Relaxed structures: Be3Y on amorphous SiO2

The learned potential PET-MAD made the oxide and the electrode by melting and quenching. DFT then relaxed the atoms toward forces of 0.1 eV/Å.

A periodic stack of oxide and electrode (Be63O68Si34Y21), relaxed in r2SCAN:
186
Lattice="10.5 0 0 0 10.5 0 0 0 25.7546" pbc="T T T"
Si 2.231 7.614 0.075
O 3.814 8 0.076
O 8.435 3.593 0.201
O 1.814 6.038 0.15
O 8.774 9.55 0.22
O 6.412 8.276 0.27
Si 4.986 8.968 0.65
Si 2.821 2.898 0.701
O 6.582 1.839 0.968
Si 7.809 8.553 1.042
O 8.644 7.157 1.228
O 1.612 8.482 1.288
Si 7.915 2.647 1.443
O 2.128 1.688 1.527
O 3.249 4.008 1.8
O 8.985 1.514 1.964
O 4.888 9.097 2.273
O 7.442 9.059 2.542
O 7.487 3.624 2.677
Si 8.872 6.574 2.693
O 9.733 5.153 2.802
Si 1.482 9.027 2.816
O 10.484 9.737 2.759
Si 9.734 0.646 3.145
Si 1.971 1.397 3.105
O 2.397 10.333 3.286
Si 3.65 3.873 3.351
Si 6.045 9.292 3.424
O 5.117 3.295 3.569
O 7.511 6.465 3.576
O 0.465 1.608 3.661
O 2.048 7.769 3.718
O 9.91 7.276 3.794
O 6.189 0.33 3.928
O 2.734 2.6 3.973
O 3.548 5.366 3.961
Si 6.624 3.544 4.056
Si 10.227 5.715 4.289
O 8.789 0.371 4.401
Si 2.486 6.457 4.602
O 1.205 5.417 4.747
O 5.772 8.424 4.744
Si 7.341 0.799 5.003
O 7.251 2.413 4.978
O 6.518 4.804 5.128
Si 7.625 6.013 5.163
O 9.104 5.32 5.392
O 3.012 6.834 6.034
O 7.46 7.174 6.28
Si 5.755 7.793 6.377
O 7.167 0.29 6.482
Y 1.985 2.426 6.459
Y 4.668 5.213 7.074
Y 2.645 8.231 7.706
Y 5.487 0.61 7.787
Y 10.223 0.291 8.434
Be 2.575 0.652 8.48
Be 2.028 4.38 8.583
Be 5.356 8.474 8.601
Be 3.565 2.704 8.716
Y 8.031 7.444 8.701
Be 1.333 2.462 9.09
Be 6.822 4.948 9.139
Be 0.88 6.179 9.052
Y 9.514 4.006 9.274
Be 0.192 8.171 9.272
Be 6.616 2.886 9.366
Be 3.057 5.927 9.45
Be 5.268 6.46 9.529
Be 4.967 4.282 9.88
Be 1.833 9.581 9.9
Be 4.008 9.832 9.873
Be 3.855 7.718 10.374
Be 5.003 1.973 10.48
Be 3.001 3.896 10.464
Be 1.781 7.445 10.54
Y 7.353 0.155 10.657
Be 5.848 8.42 10.705
Be 1.498 5.227 10.839
Be 10.252 6.504 10.928
Be 10.089 1.787 10.976
Y 2.361 1.421 11.423
Be 3.815 5.746 11.395
Be 2.793 9.103 11.653
Y 10.256 9.35 11.75
Be 4.711 10.417 11.777
Y 6.702 5.756 11.874
Be 4.572 3.664 11.992
Y 7.69 2.672 12.249
Be 2.578 4.401 12.509
Be 7.482 8.553 12.673
Be 5.177 1.764 12.801
Be 9.113 6.795 12.924
Be 10.084 1.361 13.276
Y 0.001 4.103 13.292
Y 4.825 7.995 13.34
Be 6.206 10.429 13.309
Y 1.528 7.002 13.449
Be 8.364 0.029 13.575
Be 4.187 5.177 13.568
Be 3.436 2.883 13.71
Be 2.282 9.642 13.67
Be 3.804 0.551 13.812
Be 5.683 3.554 13.993
Be 1.774 1.198 14.055
Be 7.437 7.095 14.336
Be 9.107 8.601 14.322
Be 7.84 4.816 14.357
Be 0.211 10.152 14.509
Be 2.372 4.654 14.694
Be 6.759 1.375 14.799
Be 7.031 9.255 14.828
Be 5.848 5.584 14.903
Be 8.927 2.595 15.078
Be 9.453 6.549 15.058
Be 4.631 1.949 15.334
Be 0.372 1.602 15.432
Be 5.111 10.173 15.395
Be 2.277 2.688 15.542
Be 4.213 4.051 15.467
Be 3.666 6.203 15.496
Be 3.321 8.344 15.477
Be 0.266 8.373 15.82
Be 0.727 5.557 15.865
Be 9.226 4.643 16.07
Be 7.658 5.996 16.199
Be 8.208 8.015 16.165
Be 0.36 3.431 16.362
Y 2.393 0.056 16.577
Y 8.744 0.127 16.602
Y 6.693 3.485 16.707
Be 1.991 7.198 16.7
Y 5.538 7.654 17.304
Y 2.741 4.576 17.667
Y 9.825 6.724 17.898
O 3.169 0.195 18.855
Si 4.383 9.468 19.267
O 7.826 0.701 19.519
O 5.66 7.059 19.493
O 4.472 4.761 19.596
O 2.989 2.687 19.685
O 9.799 9.256 19.695
O 5.473 0.058 19.985
O 5.728 2.618 20.012
Si 2.704 1.12 20.095
O 1.183 0.683 20.398
Si 6.469 1.22 20.36
Si 4.319 3.355 20.402
Si 8.475 9.985 20.419
Si 5.161 6.005 20.524
O 3.709 9.016 20.798
Si 0.258 9.969 20.888
O 7.403 8.982 21.073
O 3.583 0.99 21.466
O 6.34 5.35 21.539
O 9.441 0.155 21.572
O 3.909 6.236 21.599
O 7.077 1.388 21.861
O 3.959 3.658 21.947
O 0.913 8.882 21.879
Si 3.937 9.988 22.076
Si 6.758 8.861 22.581
Si 3.72 5.078 22.741
O 5.431 9.81 22.716
O 6.25 7.413 22.983
Si 6.37 5.819 23.13
Si 7.495 1.893 23.35
O 8.314 3.288 23.288
O 2.825 9.887 23.276
Si 1.364 9.202 23.423
O 2.268 5.124 23.454
O 8.024 9.132 23.544
O 4.973 5.25 23.783
O 7.633 5.506 24.115
O 0.114 9.995 24.097
O 8.517 1.022 24.243
O 6.093 1.911 24.158
O 1.587 7.94 24.377
Si 9.026 10.022 24.443
Si 8.695 4.315 24.505
O 10.243 4.868 24.463
Si 1.35 4.921 24.797
O 1.746 3.484 25.422
Si 5.47 1.5 25.594
O 4.139 2.397 25.706
O 5.001 10.451 25.734

A periodic stack of oxide and electrode (Be63O68Si34Y21), relaxed in r2SCAN:
186
Lattice="10.5 0 0 0 10.5 0 0 0 26.4189" pbc="T T T"
O 7.282 7.33 0.177
O 4.233 0.496 0.343
O 1.815 6.04 0.31
O 3.288 3.816 0.809
O 0.018 7.949 1.078
O 5.731 9.046 1.293
Si 0.918 6.663 1.521
Si 7.046 8.163 1.565
Si 4.677 10.194 1.661
O 8.3 9.168 1.751
O 10.497 0.021 2.021
O 2.103 1.725 2.048
O 10.452 5.446 2.038
Si 9.861 9.034 2.121
Si 2.931 3.121 2.242
O 3.314 9.482 2.168
O 10.298 2.726 2.64
O 5.415 0.68 2.72
Si 0.665 1.321 2.711
O 1.843 7.271 2.699
O 6.858 7.218 2.864
Si 0.36 4.218 3.026
O 1.974 4.16 3.016
O 4.174 2.857 3.218
O 4.298 7.255 3.163
Si 3.038 8.239 3.172
O 10.042 8.419 3.605
Si 5.044 1.688 3.939
Si 5.674 7.327 4.013
O 0.883 0.914 4.265
O 10.482 4.611 4.523
O 6.279 2.513 4.617
O 2.766 8.96 4.603
O 5.699 8.82 4.716
O 4.242 0.775 5.03
O 7.967 4.707 5.095
O 5.633 6.248 5.166
Si 9.602 8.376 5.159
O 8.09 8.822 5.279
Si 9.441 5.223 5.569
Si 6.983 3.53 5.682
O 9.707 6.827 5.716
Si 3.468 9.978 5.678
Si 0.678 0.474 5.807
O 10.479 9.507 5.946
Si 6.669 8.98 6.097
O 2.173 0.241 6.471
O 10.464 1.729 6.537
O 7.991 2.624 6.627
O 5.953 4.137 6.78
O 4.073 9.108 6.891
O 9.814 4.475 7
Y 5.133 6.193 7.236
Si 9.491 2.781 7.413
Y 6.706 3.239 8.707
Y 2.87 9.581 8.709
Y 2.698 2.685 8.941
Y 6.314 9.141 8.892
Y 10.2 5.355 9.286
Be 4.89 0.951 9.456
Be 4.515 4.745 10.006
Y 9.659 1.606 10.089
Be 4.027 7.014 10.148
Be 6.186 6.164 10.162
Be 1.597 7.278 10.335
Be 0.437 9.26 10.267
Be 2.456 5.319 10.355
Be 6.689 1.112 10.54
Be 8.148 7.147 10.504
Be 1.514 0.519 10.629
Be 4.932 2.657 10.599
Be 1.13 3.594 10.887
Be 7.891 4.81 10.863
Be 3.517 1.095 11.03
Be 5.237 10.196 11.255
Be 5.798 7.976 11.444
Be 7.57 2.78 11.51
Be 10.127 7.807 11.529
Be 5.965 4.261 11.576
Be 3.443 3.695 11.702
Be 9.16 5.941 11.922
Be 9.636 3.772 11.992
Y 2.858 8.993 12.125
Be 7.095 6.433 12.181
Y 7.885 9.649 12.197
Be 0.18 10.014 12.304
Y 1.623 1.831 13.037
Be 8.975 1.87 12.996
Y 1.07 5.684 13.009
Y 4.501 6.093 12.99
Y 5.382 1.842 13.228
Be 8.678 7.203 13.396
Be 10.288 8.462 13.744
Be 6.687 7.71 13.886
Y 7.66 4.542 14.097
Be 10.15 3.366 14.165
Be 5.197 9.352 14.158
Be 9.706 0.075 14.289
Be 3.413 3.911 14.256
Be 1.359 9.666 14.406
Be 3.273 8.222 14.803
Be 7.272 0.274 14.908
Be 8.454 8.839 14.872
Be 3.29 10.447 14.906
Be 8.744 1.973 15.109
Be 1.491 3.831 15.221
Be 2.759 5.852 15.243
Be 1.341 7.557 15.34
Be 9.697 7.122 15.354
Be 5.226 7.525 15.424
Be 3.398 2.151 15.501
Be 5.092 3.469 15.63
Be 5.192 0.594 15.703
Be 7.276 6.819 15.833
Be 0.502 5.53 15.968
Be 10.434 9.125 15.977
Be 6.725 2.077 16.064
Be 6.66 8.963 16.054
Y 0.889 1.356 16.25
Be 9.534 3.713 16.172
Be 5.03 5.582 16.225
Be 2.189 9.204 16.423
Be 8.78 10.434 16.424
Be 4.479 9.15 16.498
Be 3.327 7.261 16.775
Be 8.97 5.878 16.854
Be 3.504 0.374 16.998
Be 8.495 8.25 17.072
Be 8.644 1.938 17.218
Be 4.707 2.193 17.285
Y 2.859 4.485 17.666
Be 10.415 4.537 17.809
Y 7.092 4.092 17.853
Y 6.478 0.272 18.222
Y 5.97 7.249 18.294
Y 0.586 7.484 18.272
Si 2.799 1.812 18.388
Y 10.432 0.72 19.141
O 0.665 4.676 19.173
O 0.699 9.307 19.883
O 2.988 1.541 20.134
O 8.76 4.249 20.178
O 5.67 0.761 20.375
Si 10.407 3.882 20.392
O 6.45 5.638 20.449
O 0.028 2.322 20.488
Si 4.402 1.915 20.731
O 4.888 3.48 20.756
O 0.84 7.109 21.08
Si 7.91 5.167 21.182
Si 0.836 8.745 21.364
Si 5.62 4.642 21.59
O 0.318 4.648 21.819
O 8.849 6.325 21.769
Si 5.539 0.177 21.937
Si 10.464 6.19 22.115
O 4.788 9.245 22.07
O 2.129 9.224 22.217
O 4.495 1.389 22.305
O 7.064 4.267 22.276
O 9.991 9.006 22.276
O 4.647 5.372 22.611
O 6.922 0.189 22.76
Si 3.492 8.983 23.053
O 0.17 6.902 23.579
O 3.47 7.455 23.558
O 0.453 1.59 23.773
Si 9.821 8.319 23.761
Si 4.442 6.243 23.984
O 8.359 7.789 24.169
O 3.694 9.924 24.347
Si 6.958 0.322 24.399
O 5.875 6.846 24.444
Si 10.069 0.645 24.833
O 8.443 0.858 24.802
O 5.67 1.238 24.788
O 10.307 9.521 24.754
O 2.96 1.81 24.926
Si 1.394 2.201 25.019
O 6.604 9.38 25.045
O 3.714 5.306 25.076
Si 7.02 7.811 25.078
Si 4.147 0.746 25.185
O 1.459 3.803 25.318
O 0.419 1.342 26.079
Si 2.567 4.747 26.093

A periodic stack of oxide and electrode (Be63O68Si34Y21), relaxed in r2SCAN:
186
Lattice="10.5 0 0 0 10.5 0 0 0 26.5824" pbc="T T T"
O 0.803 1.781 0.117
Si 2.95 5.162 0.195
Si 1.412 9.27 0.465
O 1.413 5.256 0.761
Si 0.277 6.428 0.895
O 1.039 7.837 1.055
O 6.213 8.376 1.18
Si 4.22 2.767 1.285
O 3.905 4.375 1.259
Si 1.401 1.438 1.595
O 1.568 10.324 1.675
O 2.864 2.071 1.828
O 9.754 6.36 2.142
O 5.507 2.332 2.164
O 7.019 0.103 2.452
O 0.278 1.969 2.611
Si 6.678 9.007 2.595
O 7.993 8.181 3.133
Si 6.428 1.451 3.191
Si 9.122 7.049 3.473
O 5.345 8.911 3.555
O 7.525 2.327 3.972
Si 0.253 2.438 4.156
O 10.377 4.019 4.243
O 8.44 5.833 4.318
O 5.505 0.877 4.398
O 10.373 7.587 4.401
Si 4.717 9.976 4.614
O 3.157 10.421 4.592
O 1.762 2.217 4.66
O 4.239 4.7 5.029
O 9.716 1.605 5.066
Si 9.333 4.802 5.199
Si 8.174 2.034 5.538
O 2.11 6.43 5.455
Si 2.509 1.107 5.56
Si 0.614 7.049 5.763
O 8.465 3.714 6.025
Si 3.48 5.799 6.02
O 3.786 2.031 6.129
O 5.097 9.514 6.122
Si 4.385 3.551 6.226
O 10.182 5.74 6.258
O 4.493 6.907 6.65
O 1.62 0.53 6.716
O 5.841 3.307 6.806
O 0.572 8.004 7.039
O 3.338 4.54 7.158
Si 4.178 8.587 7.295
Y 5.754 0.967 7.387
Y 7.616 3.813 8.288
Y 1.805 9.606 8.285
Y 9.942 6.76 8.644
Y 5.739 6.646 8.743
Y 8.978 0.357 8.797
Be 6.87 9.136 9.152
Be 4.732 9.275 9.306
Y 3.084 3.988 9.378
Be 4.089 1.131 9.766
Be 5.69 2.49 9.839
Be 7.863 7.633 10.211
Be 6.118 0.31 10.273
Be 10.287 4.371 10.349
Be 1.677 1.559 10.448
Be 1.332 5.81 10.608
Be 1.25 8.01 10.63
Be 8.422 5.439 10.714
Be 3.357 6.924 10.733
Be 9.671 8.77 10.681
Be 0.522 10.338 10.868
Be 5.893 8.434 11.035
Be 7.774 9.691 11.037
Y 8.339 2.267 11.51
Be 1.419 3.563 11.537
Be 10.188 6.825 11.492
Be 3.217 2.442 11.617
Y 5.591 4.64 11.609
Be 5.231 1.735 11.66
Y 3.32 9.856 11.78
Be 2.726 5.269 12.076
Be 9.344 10.133 12.405
Be 1.823 7.144 12.511
Be 0.499 8.834 12.484
Y 7.976 7.48 12.934
Y 1.123 1.268 13.417
Be 4.13 1.855 13.427
Y 10.059 4.75 13.399
Y 6.521 10.417 13.435
Be 6.184 2.602 13.507
Be 2.713 3.711 13.508
Y 4.619 7.219 13.818
Be 0.222 7.327 13.905
Be 7.052 4.601 13.967
Be 9.056 0.691 14.328
Be 8.086 2.594 14.335
Be 4.764 3.834 14.325
Be 2.035 8.622 14.326
Be 1.96 5.958 14.352
Be 10.233 9.345 14.504
Be 3.677 0.119 14.76
Be 3.198 2.416 15.246
Be 5.186 1.638 15.265
Be 9.157 7.546 15.281
Be 9.934 2.461 15.393
Be 1.372 3.706 15.351
Be 6.451 3.354 15.474
Be 3.3 4.774 15.505
Be 7.685 5.981 15.56
Be 6.923 8.055 15.687
Be 5.458 5.359 15.809
Be 5.432 9.728 15.941
Be 1.798 10.273 15.857
Be 10.285 0.426 16.048
Be 8.41 4.004 15.978
Be 3.03 6.917 16.041
Be 8.637 9.429 16.106
Be 3.395 8.961 16.173
Be 1.348 1.812 16.31
Be 9.866 5.764 16.278
Be 4.734 3.419 16.564
Be 1.626 5.441 16.625
Be 4.984 7.71 16.725
Y 7.566 1.483 17.025
Be 2.617 3.427 17.111
Be 8.433 7.396 17.098
Y 0.579 8.163 17.247
Be 6.58 4.365 17.29
Be 6.538 6.502 17.428
Y 3.921 0.951 17.632
Be 8.317 5.427 17.71
Y 10.486 3.526 17.944
Y 4.008 5.525 18.28
Y 6.704 9.062 18.433
O 6.106 1.003 18.942
Si 9.461 0.751 19.297
O 0.054 9.973 19.828
O 10.32 2.176 19.952
O 0.383 7.295 20.241
Si 6.654 0.86 20.447
O 8.256 0.648 20.499
O 0.767 4.564 20.467
O 5.985 9.857 20.792
Si 0.173 8.796 20.933
Si 0.179 3.158 21.158
Si 0.884 6.04 21.173
O 2.409 6.457 21.628
O 6.205 1.872 21.653
O 9.256 8.707 21.697
O 1.487 8.883 21.947
O 4.177 8.389 21.992
O 1.298 2.503 22.133
O 9.426 3.626 22.111
Si 5.49 9.29 22.24
Si 2.699 7.874 22.424
O 0.028 5.931 22.553
O 6.777 8.451 22.791
Si 8.366 8.799 23.023
O 5.096 0.088 23.151
Si 5.716 1.617 23.186
Si 9.83 4.664 23.315
O 8.45 10.297 23.602
Si 1.124 2.437 23.747
O 4.759 2.83 23.674
O 2.761 7.66 24.032
O 9.005 7.8 24.1
O 0.192 1.204 24.183
O 0.434 3.853 24.204
O 8.616 5.217 24.223
O 6.82 1.6 24.367
O 2.509 2.09 24.46
Si 7.762 0.427 24.929
Si 3.775 2.934 24.964
Si 8.678 6.595 25.106
O 3.19 4.397 25.349
O 5.056 8.22 25.293
Si 3.489 7.918 25.468
Si 10.401 0.847 25.731
O 7.073 9.712 25.721
O 7.298 6.984 25.848
O 8.823 1.096 25.941
O 9.899 6.412 26.128
O 0.237 9.794 26.053
Si 6.414 8.315 26.164
O 2.785 9.175 26.195
O 4.45 2.316 26.307
O 3.409 6.668 26.478

A periodic stack of oxide and electrode (Be63O68Si34Y21), relaxed in r2SCAN:
186
Lattice="10.5 0 0 0 10.5 0 0 0 26.2418" pbc="T T T"
Si 7.824 4.39 0.104
O 6.543 5.379 0.127
O 3.858 9.158 0.189
O 0.693 3.302 0.547
Si 5.021 5.764 0.551
O 3.244 2.465 0.736
O 9.155 5.057 0.732
O 7.501 3.077 0.996
O 8.811 9.612 1.174
Si 0.074 4.575 1.335
O 1.069 5.847 1.276
O 4.886 7.106 1.439
O 4.476 4.611 1.535
Si 3.917 8.383 1.646
Si 4.052 3.13 1.963
O 2.397 7.972 2.045
O 5.396 2.304 2.326
Si 1.152 7.02 2.399
Si 6.934 2.801 2.481
O 10.228 7.801 2.474
Si 9.469 9.236 2.614
O 4.535 9.296 2.807
O 10.412 4.177 2.904
O 0.16 10.255 3.042
O 7.832 1.677 3.239
O 3.061 3.203 3.228
O 6.99 4.135 3.435
O 8.313 9.428 3.737
O 1.359 6.208 3.805
Si 0.499 4.905 4.239
O 1.714 1.256 4.41
Si 4.703 9.52 4.413
Si 0.517 0.208 4.555
O 4.715 0.632 4.612
Si 2.452 2.659 4.616
Si 8.213 1.568 4.819
O 6.082 8.843 4.954
O 9.674 0.956 5.145
O 1.326 3.762 5.086
Si 7.103 4.087 5.069
O 8.477 7.435 5.16
Si 7.699 8.834 5.159
O 3.415 8.912 5.163
O 9.823 5.245 5.254
O 8.403 3.101 5.387
O 5.766 3.318 5.595
O 0.891 9.501 5.578
O 6.906 1.091 5.66
Si 5.189 1.726 5.724
O 3.567 2.541 5.754
O 7.329 5.409 5.887
Si 8.788 6.211 6.197
Si 2.327 8.706 6.408
O 8.136 9.547 6.559
Y 10.128 3.584 7.161
O 5.034 1.381 7.321
Be 3.468 6.67 7.449
Be 1.418 6.926 7.469
Y 4.245 3.851 7.626
Y 10.117 9.275 7.669
Y 7.001 0.475 7.994
Be 9.79 6.356 8.106
Be 1.744 5.159 8.538
Be 2.321 8.616 8.498
Be 5.26 6.287 8.577
Y 3.384 0.61 8.828
Be 4.47 8.253 8.831
Be 0.307 1.307 8.911
Be 1.684 2.97 9.034
Be 7.769 3.77 9.024
Be 7.732 5.907 9.161
Be 6.75 7.854 9.245
Be 2.98 6.677 9.479
Be 0.855 7.37 9.533
Be 8.847 2.133 9.642
Be 5.985 4.67 9.677
Be 9.056 7.569 9.661
Be 5.679 9.543 10.004
Be 1.013 10.03 10.146
Be 9.474 0.211 10.402
Be 6.456 2.737 10.464
Y 10.264 4.794 10.481
Be 2.688 8.605 10.636
Be 5.399 0.968 10.668
Be 7.414 0.782 10.809
Be 7.83 8.973 10.769
Be 0.907 1.86 10.862
Y 3.476 3.838 11.014
Be 7.546 4.591 10.991
Be 8.07 6.694 11.241
Be 2.159 6.549 11.498
Y 5.185 6.938 11.471
Be 4.205 9.931 11.646
Be 6.359 9.851 11.974
Be 2.106 10.202 12.022
Y 10.445 8.212 12.095
Be 0.134 0.408 12.264
Be 6.048 4.21 12.403
Be 8.408 10.392 12.438
Y 8.799 2.574 12.723
Be 7.82 5.415 12.921
Be 2.922 8.262 12.909
Y 5.501 1.555 13.359
Be 3.233 6.039 13.377
Be 5.031 9.109 13.362
Be 4.364 4.185 13.72
Y 7.618 8.082 13.791
Y 1.874 2.008 13.85
Be 3.352 10.159 13.884
Be 1.247 9.707 13.958
Be 9.754 0.063 14.173
Y 0.307 5.504 14.229
Be 5.805 5.663 14.177
Be 6.95 3.9 14.374
Be 4.698 7.48 14.389
Be 7.521 0.179 14.697
Be 2.761 4.219 15.107
Be 7.828 5.646 15.062
Be 9.979 2.16 15.306
Be 3.93 5.856 15.395
Be 10.27 8.635 15.356
Be 5.532 9.418 15.354
Be 7.587 2.201 15.516
Be 4.23 0.673 15.673
Be 0.655 0.145 15.929
Y 2.673 8.414 16.059
Be 0.954 3.51 16.197
Be 8.956 7.087 16.171
Be 8.939 0.594 16.27
Be 8.073 9.151 16.28
Y 5.128 3.647 16.532
Be 2.171 5.414 16.67
Be 0.392 6.697 16.894
Y 6.269 6.95 16.91
Y 8.755 4.152 17.235
Be 10.448 1.718 17.262
Y 6.396 0.5 17.43
Y 2.549 1.661 17.675
Y 10.167 9.25 18.157
O 6.642 5.137 18.268
Si 3.832 3.853 19.227
O 2.655 2.49 19.812
Si 6.634 4.66 19.813
O 8.027 3.702 19.857
O 2.711 4.842 20.072
O 5.244 3.914 20.184
O 0.141 3.76 20.307
Si 1.756 3.636 20.593
O 9.352 1.481 20.78
Si 9.234 3.117 20.799
O 0.149 9.59 20.813
O 6.821 5.885 20.898
O 8.846 7.512 21.053
Si 10.009 0.383 21.742
Si 9.832 8.518 21.822
Si 7.66 6.78 21.937
O 1.817 3.375 22.192
O 8.844 3.438 22.328
O 9.02 9.801 22.489
O 6.906 7.988 22.729
O 0.438 1 22.914
O 0.176 7.698 22.916
O 8.351 5.887 23.085
O 2.62 5.624 23.186
Si 1.681 4.332 23.468
Si 9.026 4.491 23.536
O 0.115 4.675 23.781
O 3.569 7.944 23.989
O 5.316 9.845 24.037
Si 6.615 8.806 24.107
O 1.357 9.479 24.339
Si 0.715 0.451 24.443
Si 2.997 6.52 24.471
Si 0.619 8.043 24.46
O 2.339 3.742 24.809
O 8.221 3.962 24.829
O 7.751 9.578 24.902
Si 4.506 8.785 24.999
O 1.551 6.917 25.108
O 1.741 1.345 25.248
O 5.857 7.836 25.193
O 9.873 0.377 25.334
O 9.854 8.208 25.443
O 4.005 5.841 25.524
Si 9.052 9.57 25.827
Si 1.994 2.73 26.008

A periodic stack of oxide and electrode (Be63O68Si34Y21), relaxed in r2SCAN:
186
Lattice="10.5 0 0 0 10.5 0 0 0 26.0954" pbc="T T T"
Si 1.363 0.707 0.014
Si 1.46 6.281 0.305
O 2.036 2.106 0.568
Si 1.052 3.403 0.745
O 8.086 9.935 0.843
O 5.535 8.358 0.943
O 1.573 4.876 1.118
O 1.666 10.042 1.105
O 1.317 7.46 1.395
Si 6.372 5.434 1.494
O 7.725 6.411 1.595
O 10.452 3.019 1.889
O 5.019 6.16 2.039
Si 1.925 8.773 2.111
Si 4.95 7.779 2.35
Si 8.329 10.078 2.436
O 3.457 8.404 2.478
O 9.791 0.264 2.617
O 6.987 4.425 2.65
O 7.15 0.553 2.996
Si 8.121 5.602 2.99
O 9.634 5.106 3.186
Si 10.344 3.681 3.366
O 8.32 8.756 3.386
O 1.15 9.16 3.499
O 1.549 1.248 3.74
O 5.784 8.134 3.696
Si 0.403 0.077 3.777
O 1.386 3.853 3.922
O 7.71 6.47 4.235
O 4.916 0.528 4.453
Si 6.534 0.602 4.477
O 9.555 2.767 4.467
Si 7.266 8.054 4.504
Si 1.889 2.525 4.69
O 10.14 0.306 5.216
O 3.403 2.488 5.214
O 7.024 1.881 5.329
O 7.058 9.79 5.329
Si 3.991 0.981 5.704
Si 9.96 1.846 5.784
O 1.012 2.411 6.07
O 7.446 7.681 6.164
O 2.953 10.447 6.281
O 4.952 1.574 6.902
Si 6.611 2.197 6.919
O 9.36 2.041 7.242
Si 7.229 9.552 7.174
Y 4.09 3.782 7.599
Y 9.388 7.616 7.569
O 7.126 0.761 7.72
Y 5.987 7.1 7.886
Y 2.27 9.143 7.951
Y 0.711 3.103 8.416
Be 1.275 6.051 8.71
Be 3.417 6.431 8.783
Y 5.153 0.361 9.023
Y 7.495 3.977 9.017
Y 8.976 0.704 9.227
Be 9.844 5.329 9.255
Be 4.189 8.303 9.74
Be 3.079 2.501 9.791
Be 4.965 5.026 9.821
Be 8.187 6.755 9.81
Be 2.607 4.796 9.858
Be 5.164 2.859 10.03
Be 10.322 7.116 10.233
Be 2.037 7.332 10.236
Be 1.707 0.783 10.283
Be 6.584 8.275 10.442
Be 8.812 8.642 10.387
Be 0.5 9.262 10.434
Be 9.758 3.386 10.754
Be 0.757 5.244 10.951
Be 6.848 5.764 11.044
Be 6.715 1.9 11.083
Be 2.858 9.311 11.092
Be 1.631 3.18 11.249
Be 3.776 3.842 11.313
Be 9.031 5.454 11.295
Be 5.075 9.401 11.511
Be 7.246 10.275 11.539
Be 5.827 3.897 11.749
Be 0.197 1.581 11.8
Be 7.91 3.644 11.831
Be 9.479 10.105 11.841
Y 4.436 6.66 11.985
Be 8.598 1.6 12.099
Be 1.279 10.271 12.251
Y 3.626 1.412 12.569
Be 2.37 4.739 12.694
Y 0.968 7.437 12.981
Y 7.757 7.722 13.008
Be 7.076 5.064 13.099
Be 3.677 9.168 13.326
Be 5.86 9.83 13.406
Y 10.126 4.11 13.509
Be 4.413 4.17 13.508
Be 8.071 10.413 13.602
Be 1.121 1.336 13.841
Be 10.197 9.982 13.851
Y 6.766 2.48 14.187
Be 9.531 1.52 14.255
Be 1.748 9.798 14.27
Be 5.715 5.914 14.426
Be 3.26 5.752 14.51
Be 5.221 8.08 14.649
Be 8.205 5.628 15.07
Be 4.606 10.24 15.125
Be 6.926 9.427 15.253
Be 2.674 0.716 15.427
Be 4.351 2.011 15.409
Be 1.363 6.072 15.565
Be 8.584 0.265 15.705
Be 0.392 0.433 15.697
Be 4.551 4.264 15.673
Be 6.894 7.286 15.937
Y 9.698 7.998 15.877
Y 1.889 3.238 15.976
Be 6.59 4.707 16.019
Be 4.888 6.635 16.235
Be 6.462 0.727 16.414
Be 10.117 5.2 16.505
Y 2.658 8.313 16.526
Be 3.16 5.556 16.592
Be 5.378 8.912 16.67
Be 5.787 2.838 16.876
Y 8.626 2.838 17.094
Be 8.055 6.071 17.362
Be 1.371 6.132 17.795
Y 4.088 0.859 17.859
Y 7.617 9.261 18.075
Si 0.435 4.299 18.42
Y 5.287 5.088 18.442
O 2.026 7.379 18.63
O 7.485 5.56 18.81
O 1.497 2.895 18.915
O 9.551 3.952 19.453
Si 8.473 5.056 19.995
Si 2.456 7.208 20.16
O 2.828 0.891 20.324
Si 1.742 2.214 20.351
O 3.461 5.852 20.446
O 9.156 6.382 20.62
O 3.137 8.658 20.61
O 9.917 8.935 20.65
O 0.337 1.384 20.691
O 7.522 4.336 21.102
O 1.187 6.962 21.134
O 2.411 3.421 21.338
Si 10.15 7.422 21.338
Si 2.75 10.056 21.344
Si 10.347 10.421 21.299
O 4.99 3.95 21.632
Si 3.493 4.656 21.641
O 8.939 0.25 22.018
O 1.249 9.97 21.991
Si 6.534 3.659 22.177
O 7 2.088 22.407
O 3.66 10.306 22.658
O 9.848 7.324 22.923
O 3.31 5.528 23.023
Si 8.278 1.297 23.056
O 9.475 2.334 23.454
O 6.675 4.356 23.613
O 2.676 8.129 23.728
Si 3.429 6.725 24.141
Si 3.118 9.682 24.073
O 7.991 0.489 24.441
O 4.952 7.138 24.543
Si 9.545 7.091 24.503
O 1.983 0.147 24.711
O 8.34 6.012 24.71
O 6.823 8.808 24.857
Si 9.699 2.562 25.046
Si 7.469 4.665 24.984
O 9.328 8.61 25.053
O 4.317 9.62 25.143
O 0.281 6.46 25.32
O 0.386 3.604 25.364
Si 5.392 8.44 25.436
Si 8.108 9.63 25.358
O 8.335 3.361 25.495
O 2.825 6.264 25.552
O 10.295 1.164 25.752
O 6.287 4.879 26.086
